Relaxed surfaces of RbNa3Hg4 (Pmma)

Miller indices refer to the conventional cell with roughly a = 10.5 Å, b = 7.9 Å, c = 6.0 Å. A slab's termination, or an adsorbate's site, needn't be the most stable one. Unless it was free, the lattice is the bulk crystal's, which may come from another functional.

A (010) slab (16 Hg, 12 Na and 4 Rb atoms), relaxed in r2SCAN with the first 12 atoms held:
32
Lattice="6.0432 0 0 0 10.3941 0 0 0 31.1457" pbc="T T F"
Hg 1.112 2.599 13.232
Hg 4.931 7.796 13.232
Hg 3.022 0 13.302
Hg 3.022 5.197 13.302
Rb 0 0 15.573
Na 3.139 2.599 15.573
Rb 0 5.197 15.573
Na 2.904 7.796 15.573
Hg 3.022 0 17.844
Hg 3.022 5.197 17.844
Hg 1.112 2.599 17.914
Hg 4.931 7.796 17.914
Rb 4.379 2.598 8.107
Na 1.618 7.795 8.846
Hg 1.311 2.599 10.232
Hg 4.689 7.797 10.166
Hg 2.968 5.236 10.296
Hg 2.968 10.357 10.296
Na 6.01 5.217 11.379
Na 6.01 10.376 11.381
Na 4.111 2.599 12.018
Na 1.915 7.796 12.137
Na 4.129 2.599 19.009
Na 1.932 7.796 19.128
Na 0.033 0.02 19.767
Na 0.034 5.178 19.764
Hg 3.076 0.038 20.85
Hg 3.076 5.16 20.85
Hg 4.732 7.796 20.913
Hg 1.354 2.6 20.979
Na 4.425 2.598 22.3
Rb 1.664 7.795 23.039

A (010) slab (16 Hg, 12 Na and 4 Rb atoms), relaxed in r2SCAN with the first 12 atoms held:
32
Lattice="6.0432 0 0 0 10.3941 0 0 0 28.8751" pbc="T T F"
Na 0 0 11.761
Na 4.049 2.599 11.761
Na 0 5.197 11.761
Na 1.994 7.796 11.761
Hg 1.112 2.599 13.232
Hg 4.931 7.796 13.232
Hg 3.022 0 13.302
Hg 3.022 5.197 13.302
Rb 0 0 15.573
Na 3.139 2.599 15.573
Rb 0 5.197 15.573
Na 2.904 7.796 15.573
Rb 0 0 7.813
Rb 0 5.197 7.813
Na 3.292 2.599 8.44
Na 2.751 7.796 8.44
Hg 3.022 0 10.242
Hg 3.022 5.197 10.242
Hg 0.951 2.599 10.281
Hg 5.092 7.796 10.281
Hg 3.022 0 17.697
Hg 3.022 5.197 17.697
Hg 0.951 2.599 17.879
Hg 5.092 7.796 17.879
Na 3.999 2.599 19.209
Na 2.044 7.796 19.209
Na 0 0 19.605
Na 0 5.197 19.605
Hg 3.022 0 20.756
Hg 3.022 5.197 20.756
Hg 1.174 2.599 20.874
Hg 4.869 7.796 20.874

A (001) slab (16 Hg, 12 Na and 4 Rb atoms), relaxed in r2SCAN with the first 14 atoms held:
32
Lattice="7.6229 0 0 0 10.3941 0 0 0 27.104" pbc="T T F"
Rb 0 0 11.999
Na 3.811 0 11.999
Rb 0 5.197 11.999
Na 3.811 5.197 11.999
Hg 2.341 7.796 13.111
Hg 5.282 7.796 13.111
Na 3.811 2.599 13.993
Na 0 2.599 14.903
Hg 2.271 0 15.02
Hg 5.352 0 15.02
Hg 2.271 5.197 15.02
Hg 5.352 5.197 15.02
Na 0 7.796 15.138
Na 3.811 7.796 16.047
Na 3.811 2.599 7.957
Na 0 2.599 8.745
Na 0 7.796 8.734
Hg 2.246 0.017 9.1
Hg 5.376 0.017 9.1
Hg 2.246 5.18 9.1
Hg 5.376 5.18 9.1
Na 3.811 7.796 9.768
Hg 2.334 2.599 10.797
Hg 5.289 2.599 10.797
Hg 2.327 2.599 16.865
Hg 5.296 2.599 16.865
Na 3.811 0.211 18.102
Na 3.811 4.986 18.102
Rb 0 0.134 18.246
Rb 0 5.063 18.246
Hg 2.363 7.796 18.781
Hg 5.26 7.796 18.781

A (221) slab (32 Hg, 24 Na and 8 Rb atoms), relaxed in r2SCAN with the first 32 atoms held:
64
Lattice="12.8897 0 0 4.5081 13.5597 0 0 0 25.7528" pbc="T T F"
Hg 7.988 7.341 10.69
Na 8.858 10.648 11.041
Hg 10.042 4.917 11.244
Hg 5.851 11.696 11.244
Hg 5.219 0.243 11.315
Na 2.254 1.393 11.507
Rb 8.699 1.393 11.507
Na 6.603 4.679 11.454
Rb 4.508 8.173 11.507
Na 10.953 8.173 11.507
Na 15.302 11.668 11.56
Hg 12.179 2.544 11.698
Hg 3.165 4.65 11.769
Hg 11.864 11.43 11.769
Na 13.048 5.699 11.972
Hg 13.918 9.005 12.324
Hg 7.988 12.728 13.429
Na 4.349 2.474 13.781
Hg 1.343 3.523 13.984
Hg 10.042 10.303 13.984
Hg 5.219 5.629 14.055
Rb 0 0 14.246
Na 6.445 0 14.246
Na 2.254 6.78 14.246
Rb 8.699 6.78 14.246
Na 6.603 10.065 14.193
Na 10.794 3.494 14.299
Hg 12.179 7.93 14.437
Hg 7.356 3.257 14.508
Hg 16.055 10.036 14.508
Na 13.048 11.085 14.712
Hg 9.41 0.832 15.063
Hg 8.196 1.908 8.09
Na 8.606 5.357 8.323
Rb 4.492 2.71 8.441
Na 6.769 9.622 8.51
Rb 13.32 9.552 8.515
Hg 9.823 8.489 8.649
Na 11.099 3.034 8.664
Hg 14.459 13.087 8.735
Hg 5.584 6.308 8.842
Na 11.046 12.673 8.797
Na 2.37 6.201 9.03
Hg 3.821 10.805 8.967
Hg 11.838 6.142 9.108
Na 0.158 0.302 9.176
Hg 7.731 12.817 9.184
Hg 13.98 3.542 9.605
Hg 3.418 4.631 16.148
Hg 5.56 2.031 16.644
Na 4.35 7.871 16.577
Hg 14.175 8.916 16.569
Na 2.138 1.973 16.723
Hg 5.195 10.928 16.785
Hg 11.814 1.866 16.911
Hg 7.447 8.646 17.018
Na 10.86 9.06 16.955
Na 6.298 5.139 17.089
Hg 12.083 13.244 17.103
Na 15.137 12.111 17.243
Rb 8.586 12.181 17.238
Rb 12.905 5.464 17.311
Na 8.792 2.817 17.43
Hg 9.201 6.266 17.663

A (111) slab (24 Hg, 18 Na and 6 Rb atoms), relaxed in r2SCAN with the first 18 atoms held:
48
Lattice="9.7277 0 0 3.7542 11.422 0 0 0 28.504" pbc="T T F"
Hg 10.956 9.299 11.935
Hg 9.825 6.296 12.259
Na 1.95 3.384 12.382
Hg 8.584 3.329 12.504
Hg 3.656 0.397 12.672
Na 7.98 8.724 13.198
Rb 0 0 13.543
Na 6.741 5.711 13.543
Na 5.502 2.698 13.888
Hg 9.825 11.025 14.414
Hg 4.898 8.093 14.582
Na 11.532 8.038 14.704
Hg 3.656 5.126 14.827
Hg 2.525 2.123 15.151
Rb 9.728 4.729 15.698
Na 6.741 10.44 15.698
Hg 7.202 7.336 16.245
Hg 6.071 4.332 16.569
Na 5.932 5.587 8.154
Hg 3.803 8.049 8.322
Hg 2.556 5.363 8.484
Hg 7.385 2.312 8.627
Rb 3.657 1.873 8.847
Na 11.888 10.683 8.929
Na 10.142 7.733 9.168
Na 9.376 4.523 9.619
Hg 9.848 1.499 10.303
Na 5.589 9.96 10.292
Hg 8.635 10.149 10.301
Hg 7.35 7.074 10.575
Hg 6.22 4.1 10.84
Na 6.679 0.975 11.446
Rb 3.712 6.689 11.505
Na 7.904 1.447 16.596
Hg 4.842 1.308 16.839
Hg 3.657 10 17.042
Na 3.882 6.959 17.197
Na 3.122 3.727 17.802
Rb 9.724 9.451 18.105
Na 1.934 0.633 18.395
Hg 6.02 8.785 18.592
Hg 9.645 3.208 18.93
Na 7.747 5.941 19.004
Hg 11.154 5.982 19.144
Hg 8.697 0.306 19.409
Hg 4.596 5.846 19.812
Rb 6.022 2.487 20.212
Na 3.374 8.764 20.212
